Relaxed crystal structures

ZnFeAl2Te6 (R-3m), relaxed in r2SCAN+rVV10:
{"group": "R-3m", "cell": {"a": 4.083, "c": 59.053}, "sites": [["Zn", "3a", 0, 0, 0], ["Fe", "3b", 0, 0, 0.5], ["Al", "6c", 0, 0, 0.2652], ["Te", "6c", 0, 0, 0.1444], ["Te", "6c", 0, 0, 0.3081], ["Te", "6c", 0, 0, 0.4225]]}

ZnFeAl2Te6 (P1), relaxed in r2SCAN+rVV10:
{"group": "P1", "cell": {"a": 7.301, "b": 7.278, "c": 6.888, "alpha": 91.23, "beta": 105.01, "gamma": 119.56}, "sites": [["Fe", "1a", 0.667, 0.333, 0], ["Al", "1a", 0.3192, 0.6628, -0.0499], ["Al", "1a", 0.5049, 0.5176, 0.4627], ["Zn", "1a", 0.1593, 0.8628, 0.4197], ["Te", "1a", 0.7124, 0.014, 0.1081], ["Te", "1a", 0.329, 0.3326, 0.0779], ["Te", "1a", 0.0108, 0.7158, 0.0194], ["Te", "1a", 0.8502, 0.9102, 0.5129], ["Te", "1a", 0.5533, 0.2099, 0.6066], ["Te", "1a", 0.1859, 0.5389, 0.556]]}

ZnFeAl2Te6 (P1), relaxed in r2SCAN+rVV10:
{"group": "P1", "cell": {"a": 6.228, "b": 5.694, "c": 17.244, "alpha": 103.64, "beta": 89.8, "gamma": 89.59}, "sites": [["Fe", "1a", 0, 0, 0], ["Fe", "1a", 0.7078, 0.3139, 0.0643], ["Te", "1a", 0.7079, 0.844, 0.075], ["Te", "1a", 0.7507, 0.6022, 0.213], ["Te", "1a", 0.2519, 0.6267, 0.9331], ["Te", "1a", 0.2493, 0.3665, 1.064], ["Te", "1a", 0.2175, 0.081, 0.2015], ["Al", "1a", 0.491, -0.0548, 0.2951], ["Zn", "1a", 0.0348, 0.4292, 0.3035], ["Te", "1a", 0.7551, 0.24, 0.3903], ["Te", "1a", 0.2412, 0.7859, 0.3958], ["Al", "1a", 0.5026, 0.5724, 0.4779], ["Te", "1a", 0.2407, 0.3662, 0.562], ["Te", "1a", 0.7629, 0.9018, 0.5597], ["Zn", "1a", 0.5003, 0.1978, 0.6586], ["Al", "1a", -0.0007, 0.7024, 0.6532], ["Te", "1a", 0.7387, 0.5418, 0.7483], ["Te", "1a", 0.2549, -0.0041, 0.7514], ["Al", "1a", -0.0016, 0.3377, 0.8332], ["Te", "1a", 0.7171, 0.1357, 0.9087]]}

ZnFeAl2Te6 (P1), no spin, relaxed in r2SCAN+rVV10:
{"group": "P1", "cell": {"a": 6.254, "b": 6.231, "c": 15.376, "alpha": 95.99, "beta": 87.2, "gamma": 84.56}, "sites": [["Fe", "1a", 0, 0, 0], ["Fe", "1a", 0.4958, 0.4, -0.0019], ["Te", "1a", 0.834, 0.9337, 0.1454], ["Te", "1a", 0.8672, 0.3769, 0.0501], ["Te", "1a", 0.1644, 0.5954, 0.9399], ["Te", "1a", 0.3627, 0.0586, 1.0121], ["Te", "1a", 0.3946, 0.523, 0.1607], ["Al", "1a", 0.596, 0.2346, 0.2548], ["Zn", "1a", -0.0098, 0.5816, 0.205], ["Te", "1a", 0.8531, 0.4631, 0.3506], ["Te", "1a", 0.3361, 1.0151, 0.3365], ["Al", "1a", 0.5824, 0.788, 0.4299], ["Te", "1a", 0.3203, 0.5548, 0.515], ["Te", "1a", 0.8324, 1.0491, 0.5156], ["Zn", "1a", 0.5603, 0.3273, 0.6155], ["Al", "1a", 0.0624, 0.8311, 0.6207], ["Te", "1a", 0.7822, 0.6218, 0.7109], ["Te", "1a", 0.3097, 0.0917, 0.7148], ["Al", "1a", 0.0146, 0.3686, 0.8006], ["Te", "1a", 0.7563, 0.1249, 0.8744]]}

ZnFeAl2Te6 (P2), relaxed in r2SCAN+rVV10:
{"group": "P2", "cell": {"a": 5.773, "b": 64.118, "c": 6.263, "beta": 89.6}, "sites": [["Fe", "1a", 0, 0, 0], ["Fe", "1d", 0.5, 0.032, 0.5], ["Fe", "1a", 0, 0.0631, 0], ["Fe", "1d", 0.5, 0.0946, 0.5], ["Fe", "1a", 0, 0.1255, 0], ["Fe", "1d", 0.5, 0.1553, 0.5], ["Fe", "1a", 0, 0.1898, 0], ["Fe", "1d", 0.5, 0.211, 0.5], ["Te", "2e", 0.2, 0.0032, 0.363], ["Te", "2e", 0.7029, 0.0318, 0.1326], ["Te", "2e", 0.206, 0.0637, 0.3669], ["Te", "2e", 0.7056, 0.0943, 0.1317], ["Te", "2e", 0.2064, 0.1251, 0.3654], ["Te", "2e", 0.7092, 0.1562, 0.1324], ["Te", "2e", 0.1981, 0.1861, 0.3593], ["Te", "2e", 0.6961, 0.219, 0.147], ["Te", "2e", 0.2435, 0.264, 0.2546], ["Te", "2e", 0.7467, 0.3134, 0.2458], ["Te", "2e", 0.2522, 0.3617, 0.2512], ["Te", "2e", 0.7359, 0.4108, 0.2648], ["Te", "2e", 0.2679, 0.4542, 0.258], ["Te", "2e", 0.7649, 0.5032, 0.2382], ["Te", "2e", 0.2323, 0.5467, 0.2437], ["Te", "2e", 0.7346, 0.5956, 0.2609], ["Te", "2e", 0.2676, 0.6392, 0.2561], ["Te", "2e", 0.7655, 0.6881, 0.2392], ["Te", "2e", 0.2323, 0.7317, 0.244], ["Te", "2e", 0.7345, 0.7805, 0.2607], ["Te", "2e", 0.2675, 0.8241, 0.2563], ["Te", "2e", 0.7652, 0.873, 0.2386], ["Te", "2e", 0.2267, 0.9168, 0.2512], ["Te", "2e", 0.7423, 0.9659, 0.2271], ["Al", "1c", 0.5, 0.2855, 0], ["Al", "1b", 0, 0.2873, 0.5], ["Zn", "1a", 0, 0.3373, 0], ["Zn", "1d", 0.5, 0.337, 0.5], ["Zn", "1c", 0.5, 0.387, 0], ["Al", "1b", 0, 0.3866, 0.5], ["Al", "1a", 0, 0.433, 0], ["Al", "1c", 0.5, 0.4793, 0], ["Zn", "1b", 0, 0.4787, 0.5], ["Al", "1d", 0.5, 0.5252, 0.5], ["Zn", "1c", 0.5, 0.5709, 0], ["Al", "1b", 0, 0.5718, 0.5], ["Al", "1a", 0, 0.6176, 0], ["Al", "1c", 0.5, 0.6643, 0], ["Zn", "1b", 0, 0.6633, 0.5], ["Al", "1d", 0.5, 0.71, 0.5], ["Zn", "1c", 0.5, 0.7558, 0], ["Al", "1b", 0, 0.7567, 0.5], ["Al", "1a", 0, 0.8025, 0], ["Al", "1c", 0.5, 0.8491, 0], ["Zn", "1b", 0, 0.8483, 0.5], ["Al", "1d", 0.5, 0.8949, 0.5], ["Al", "1c", 0.5, 0.9403, 0], ["Al", "1b", 0, 0.9449, 0.5]]}

ZnFeAl2Te6 (P1), relaxed in r2SCAN+rVV10:
{"group": "P1", "cell": {"a": 6.166, "b": 6.166, "c": 59.929, "alpha": 88.02, "beta": 90.07, "gamma": 90.18}, "sites": [["Fe", "1a", 0, 0, 0], ["Fe", "1a", 0.4963, 0.5022, -0.0006], ["Fe", "1a", 0.495, 0.9842, 0.0514], ["Fe", "1a", -0.0025, 0.4838, 0.0511], ["Fe", "1a", -0.0141, 0.9611, 0.1043], ["Fe", "1a", 0.5089, 0.4623, 0.1039], ["Fe", "1a", 0.7516, 0.3492, 0.9329], ["Fe", "1a", 0.2501, 0.848, 0.942], ["Te", "1a", 0.8992, 0.0506, 0.9585], ["Te", "1a", 0.5964, 0.6305, 0.959], ["Te", "1a", 0.1349, 0.6426, 0.9856], ["Te", "1a", 0.3633, 0.1424, 0.9847], ["Te", "1a", 0.6263, 0.8687, 0.0121], ["Te", "1a", 0.8647, 0.3649, 0.0115], ["Te", "1a", 0.3658, 0.3565, 0.0373], ["Te", "1a", 0.1268, 0.8578, 0.0375], ["Te", "1a", 0.6285, 0.6135, 0.0642], ["Te", "1a", 0.8649, 0.1128, 0.0644], ["Te", "1a", 0.1294, 0.5899, 0.0899], ["Te", "1a", 0.3653, 0.0925, 0.0904], ["Te", "1a", 0.6196, 0.8279, 0.1188], ["Te", "1a", 0.8799, 0.3229, 0.119], ["Te", "1a", 0.4654, 0.3562, 0.1482], ["Te", "1a", 0.0714, 0.8039, 0.147], ["Te", "1a", 0.5039, 0.8595, 0.1977], ["Te", "1a", 0.9717, 0.3325, 0.1975], ["Te", "1a", 0.5018, 0.3187, 0.2421], ["Te", "1a", 0.9821, 0.8332, 0.2419], ["Te", "1a", 0.4851, 0.7978, 0.2929], ["Te", "1a", -0.0013, 0.3217, 0.2929], ["Te", "1a", 0.4804, 0.302, 0.3379], ["Te", "1a", 0.0037, 0.7877, 0.3379], ["Te", "1a", 0.5, 0.7895, 0.3888], ["Te", "1a", 0.9852, 0.2662, 0.3888], ["Te", "1a", 0.5044, 0.2556, 0.4338], ["Te", "1a", 0.9814, 0.77, 0.4338], ["Te", "1a", 0.4861, 0.7341, 0.4847], ["Te", "1a", 0.0008, 0.2575, 0.4847], ["Te", "1a", 0.4823, 0.238, 0.5296], ["Te", "1a", 0.0053, 0.7236, 0.5296], ["Te", "1a", 0.5017, 0.7255, 0.5806], ["Te", "1a", 0.987, 0.202, 0.5806], ["Te", "1a", 0.5063, 0.1915, 0.6255], ["Te", "1a", 0.9833, 0.7059, 0.6255], ["Te", "1a", 0.488, 0.6699, 0.6764], ["Te", "1a", 0.0027, 0.1933, 0.6764], ["Te", "1a", 0.4843, 0.1737, 0.7214], ["Te", "1a", 0.0074, 0.6593, 0.7214], ["Te", "1a", 0.5039, 0.6611, 0.7723], ["Te", "1a", 0.989, 0.1377, 0.7723], ["Te", "1a", 0.5084, 0.1268, 0.8172], ["Te", "1a", 0.9858, 0.6417, 0.8173], ["Te", "1a", 0.4906, 0.6047, 0.8682], ["Te", "1a", 0.0044, 0.1292, 0.8682], ["Te", "1a", 0.4715, 0.1036, 0.9129], ["Te", "1a", 0.0293, 0.6045, 0.9131], ["Al", "1a", 0.2276, 0.0948, 0.1729], ["Al", "1a", 0.2428, 0.583, 0.2194], ["Al", "1a", 0.7418, 0.5685, 0.2674], ["Al", "1a", 0.7419, 0.0524, 0.3155], ["Al", "1a", 0.2423, 0.0363, 0.3634], ["Al", "1a", 0.2428, 0.5203, 0.4114], ["Al", "1a", 0.7431, 0.5043, 0.4593], ["Al", "1a", 0.7436, 0.9883, 0.5073], ["Al", "1a", 0.2441, 0.9722, 0.5552], ["Al", "1a", 0.2446, 0.4562, 0.6032], ["Al", "1a", 0.7451, 0.4401, 0.6511], ["Al", "1a", 0.7456, 0.924, 0.699], ["Al", "1a", 0.2462, 0.9079, 0.7469], ["Al", "1a", 0.2468, 0.3918, 0.7949], ["Al", "1a", 0.7474, 0.3754, 0.8427], ["Al", "1a", 0.7478, 0.8588, 0.8909], ["Zn", "1a", 0.7401, 0.6134, 0.1707], ["Zn", "1a", 0.2411, 0.0678, 0.2677], ["Zn", "1a", 0.7423, 0.5363, 0.3634], ["Zn", "1a", 0.2431, 0.0043, 0.4593], ["Zn", "1a", 0.7441, 0.4722, 0.5552], ["Zn", "1a", 0.2451, 0.9401, 0.6511], ["Zn", "1a", 0.7462, 0.4079, 0.7469], ["Zn", "1a", 0.2475, 0.8758, 0.8429]]}

ZnFeAl2Te6 (P1), relaxed in r2SCAN+rVV10:
{"group": "P1", "cell": {"a": 6.197, "b": 6.21, "c": 57.209, "alpha": 89.99, "beta": 89.71, "gamma": 90.28}, "sites": [["Fe", "1a", 0, 0, 0], ["Fe", "1a", 0.4831, 0.4994, -0.0011], ["Fe", "1a", 0.4872, 0.0025, 0.0538], ["Fe", "1a", -0.0123, 0.503, 0.0534], ["Fe", "1a", -0.0127, 0.0021, 0.1087], ["Fe", "1a", 0.4826, 0.5015, 0.1086], ["Fe", "1a", 0.4891, 0.0002, 0.1629], ["Fe", "1a", -0.0238, 0.4972, 0.1626], ["Te", "1a", 0.9635, 0.0962, 0.9545], ["Te", "1a", 0.582, 0.6165, 0.9561], ["Te", "1a", 0.1222, 0.6417, 0.9855], ["Te", "1a", 0.3743, 0.1347, 0.9847], ["Te", "1a", 0.6247, 0.8703, 0.0127], ["Te", "1a", 0.8553, 0.3678, 0.012], ["Te", "1a", 0.3567, 0.3715, 0.0389], ["Te", "1a", 0.1205, 0.8723, 0.0393], ["Te", "1a", 0.616, 0.6324, 0.0675], ["Te", "1a", 0.8579, 0.1331, 0.0676], ["Te", "1a", 0.1163, 0.634, 0.0936], ["Te", "1a", 0.3549, 0.1343, 0.0936], ["Te", "1a", 0.6146, 0.874, 0.1218], ["Te", "1a", 0.8535, 0.3731, 0.1218], ["Te", "1a", 0.3443, 0.3641, 0.1489], ["Te", "1a", 0.1204, 0.8643, 0.1491], ["Te", "1a", 0.6092, 0.6378, 0.1744], ["Te", "1a", 0.8548, 0.136, 0.1753], ["Te", "1a", 0.0222, 0.5913, 0.2079], ["Te", "1a", 0.4059, 0.0955, 0.2076], ["Te", "1a", 0.5489, 0.511, 0.2563], ["Te", "1a", 0.0264, 0.0162, 0.2556], ["Te", "1a", 0.4873, 0.0574, 0.3073], ["Te", "1a", -0.0064, 0.5605, 0.3075], ["Te", "1a", 0.5096, 0.5593, 0.36], ["Te", "1a", 0.9789, 0.0455, 0.3601], ["Te", "1a", 0.4972, 0.0421, 0.4064], ["Te", "1a", 0.9861, 0.5639, 0.4064], ["Te", "1a", 0.4785, 0.5467, 0.4594], ["Te", "1a", -0.0002, 0.0593, 0.4594], ["Te", "1a", 0.4806, 0.0637, 0.5061], ["Te", "1a", -0.0066, 0.5422, 0.5061], ["Te", "1a", 0.4955, 0.5591, 0.5591], ["Te", "1a", 0.9735, 0.0467, 0.5591], ["Te", "1a", 0.4887, 0.0421, 0.6058], ["Te", "1a", 0.9761, 0.5637, 0.6058], ["Te", "1a", 0.469, 0.5466, 0.6587], ["Te", "1a", -0.0092, 0.0591, 0.6587], ["Te", "1a", 0.4712, 0.0634, 0.7054], ["Te", "1a", -0.0157, 0.5422, 0.7054], ["Te", "1a", 0.4867, 0.5585, 0.7584], ["Te", "1a", 0.9637, 0.0467, 0.7584], ["Te", "1a", 0.4778, 0.0405, 0.8051], ["Te", "1a", 0.9688, 0.565, 0.8051], ["Te", "1a", 0.4654, 0.545, 0.8581], ["Te", "1a", -0.022, 0.0622, 0.8578], ["Te", "1a", 0.4364, 0.046, 0.9045], ["Te", "1a", -0.0155, 0.538, 0.904], ["Al", "1a", 0.4226, 0.6823, 0.2166], ["Al", "1a", 0.8151, 0.2235, 0.2222], ["Al", "1a", 0.7455, 0.3017, 0.3333], ["Al", "1a", 0.2426, 0.3031, 0.3834], ["Al", "1a", 0.2404, 0.803, 0.4332], ["Al", "1a", 0.7381, 0.8029, 0.4832], ["Al", "1a", 0.7357, 0.3029, 0.5328], ["Al", "1a", 0.2334, 0.3029, 0.5828], ["Al", "1a", 0.2311, 0.8029, 0.6325], ["Al", "1a", 0.7288, 0.8028, 0.6825], ["Al", "1a", 0.7265, 0.3027, 0.7321], ["Al", "1a", 0.224, 0.3025, 0.7821], ["Al", "1a", 0.2225, 0.8021, 0.8323], ["Al", "1a", 0.7214, 0.8054, 0.8821], ["Al", "1a", 0.6929, 0.301, 0.9291], ["Al", "1a", 0.2074, 0.7734, 0.9374], ["Zn", "1a", 0.2301, 0.3119, 0.279], ["Zn", "1a", 0.7408, 0.817, 0.2806], ["Zn", "1a", 0.2466, 0.8027, 0.3346], ["Zn", "1a", 0.7403, 0.3029, 0.4332], ["Zn", "1a", 0.2357, 0.803, 0.5329], ["Zn", "1a", 0.7311, 0.3029, 0.6325], ["Zn", "1a", 0.2265, 0.8027, 0.7323], ["Zn", "1a", 0.7212, 0.3032, 0.8313]]}

ZnAl2Te4 (P2), relaxed in r2SCAN+rVV10:
{"group": "P2", "cell": {"a": 5.974, "b": 11.78, "c": 6.085, "beta": 90.11}, "sites": [["Al", "1c", 0.5, -0.0013, 0], ["Al", "1b", 0, 0, 0.5], ["Te", "2e", 0.7485, 0.1355, 0.2509], ["Zn", "1a", 0, 0.2781, 0], ["Zn", "1d", 0.5, 0.279, 0.5], ["Te", "2e", 0.2342, 0.3998, 0.2649], ["Al", "1c", 0.5, 0.5186, 0], ["Te", "2e", 0.7433, 0.6366, 0.2718], ["Al", "1a", 0, 0.7357, 0], ["Te", "2e", 0.2639, 0.8682, 0.2651]]}

ZnFeAl2Te6 (P2), relaxed in r2SCAN+rVV10:
{"group": "P2", "cell": {"a": 5.8, "b": 64.475, "c": 6.192, "beta": 90.1}, "sites": [["Fe", "1a", 0, 0.997, 0], ["Fe", "1d", 0.5, 0.0291, 0.5], ["Fe", "1a", 0, 0.0593, 0], ["Fe", "1d", 0.5, 0.0901, 0.5], ["Fe", "1a", 0, 0.1205, 0], ["Fe", "1d", 0.5, 0.1544, 0.5], ["Fe", "1c", 0.5, 0.9415, 0], ["Fe", "1b", 0, 0.9459, 0.5], ["Te", "2e", 0.2078, 0.0002, 0.3642], ["Te", "2e", 0.7075, 0.0288, 0.1342], ["Te", "2e", 0.2099, 0.0599, 0.3661], ["Te", "2e", 0.7108, 0.0898, 0.1342], ["Te", "2e", 0.2085, 0.1208, 0.3663], ["Te", "2e", 0.7071, 0.1487, 0.1388], ["Te", "2e", 0.2488, 0.1833, 0.2733], ["Te", "2e", 0.7327, 0.232, 0.2559], ["Te", "2e", 0.2675, 0.2755, 0.2593], ["Te", "2e", 0.7649, 0.3243, 0.2375], ["Te", "2e", 0.2321, 0.3676, 0.2422], ["Te", "2e", 0.7348, 0.4164, 0.2618], ["Te", "2e", 0.2678, 0.4597, 0.2579], ["Te", "2e", 0.7652, 0.5085, 0.2381], ["Te", "2e", 0.2322, 0.5518, 0.2421], ["Te", "2e", 0.7348, 0.6006, 0.2619], ["Te", "2e", 0.2678, 0.6439, 0.2579], ["Te", "2e", 0.7652, 0.6927, 0.2381], ["Te", "2e", 0.2323, 0.736, 0.242], ["Te", "2e", 0.7351, 0.7848, 0.2619], ["Te", "2e", 0.269, 0.8281, 0.258], ["Te", "2e", 0.7687, 0.8769, 0.2369], ["Te", "2e", 0.2341, 0.9208, 0.2541], ["Te", "2e", 0.7578, 0.9658, 0.2062], ["Al", "1b", 0, 0.2089, 0.5], ["Al", "1a", 0, 0.2538, 0], ["Al", "1c", 0.5, 0.3001, 0], ["Al", "1d", 0.5, 0.3458, 0.5], ["Al", "1b", 0, 0.3923, 0.5], ["Al", "1a", 0, 0.4379, 0], ["Al", "1c", 0.5, 0.4844, 0], ["Al", "1d", 0.5, 0.53, 0.5], ["Al", "1b", 0, 0.5765, 0.5], ["Al", "1a", 0, 0.6221, 0], ["Al", "1c", 0.5, 0.6686, 0], ["Al", "1d", 0.5, 0.7142, 0.5], ["Al", "1b", 0, 0.7607, 0.5], ["Al", "1a", 0, 0.8064, 0], ["Al", "1c", 0.5, 0.8529, 0], ["Al", "1d", 0.5, 0.8978, 0.5], ["Zn", "1c", 0.5, 0.206, 0], ["Zn", "1b", 0, 0.2996, 0.5], ["Zn", "1c", 0.5, 0.3915, 0], ["Zn", "1b", 0, 0.4837, 0.5], ["Zn", "1c", 0.5, 0.5758, 0], ["Zn", "1b", 0, 0.6679, 0.5], ["Zn", "1c", 0.5, 0.76, 0], ["Zn", "1b", 0, 0.8519, 0.5]]}

ZnFeAl2Te6 (P-1), relaxed in r2SCAN+rVV10:
{"group": "P-1", "cell": {"a": 7.186, "b": 7.365, "c": 27.69, "alpha": 81.8, "beta": 87.5, "gamma": 60.91}, "sites": [["Zn", "2i", 0.0174, 0.3619, 0.2367], ["Zn", "2i", 0.3738, 0.2886, 0.3557], ["Fe", "1a", 0, 0, 0], ["Fe", "1c", 0, 0.5, 0], ["Fe", "1d", 0.5, 0, 0], ["Fe", "1e", 0.5, 0.5, 0], ["Al", "2i", 0.0445, 0.9614, 0.3521], ["Al", "2i", 0.2598, 0.9976, 0.4996], ["Al", "2i", 0.3149, 0.9699, 0.7643], ["Al", "2i", 0.3499, 0.6969, 0.233], ["Te", "2i", -0.0049, 0.2759, 0.8042], ["Te", "2i", 0.0078, 0.3303, 0.3322], ["Te", "2i", 0.0859, 0.8394, 0.448], ["Te", "2i", 0.1723, 0.133, 0.0564], ["Te", "2i", 0.1779, 0.6377, 0.0569], ["Te", "2i", 0.2989, 0.0525, 0.6686], ["Te", "2i", 0.3346, 0.3577, 0.9433], ["Te", "2i", 0.3288, 0.862, 0.9437], ["Te", "2i", 0.3253, 0.6163, 0.8043], ["Te", "2i", 0.3459, 0.0525, 0.1965], ["Te", "2i", 0.3779, 0.2596, 0.4542], ["Te", "2i", 0.394, 0.6386, 0.3281]]}
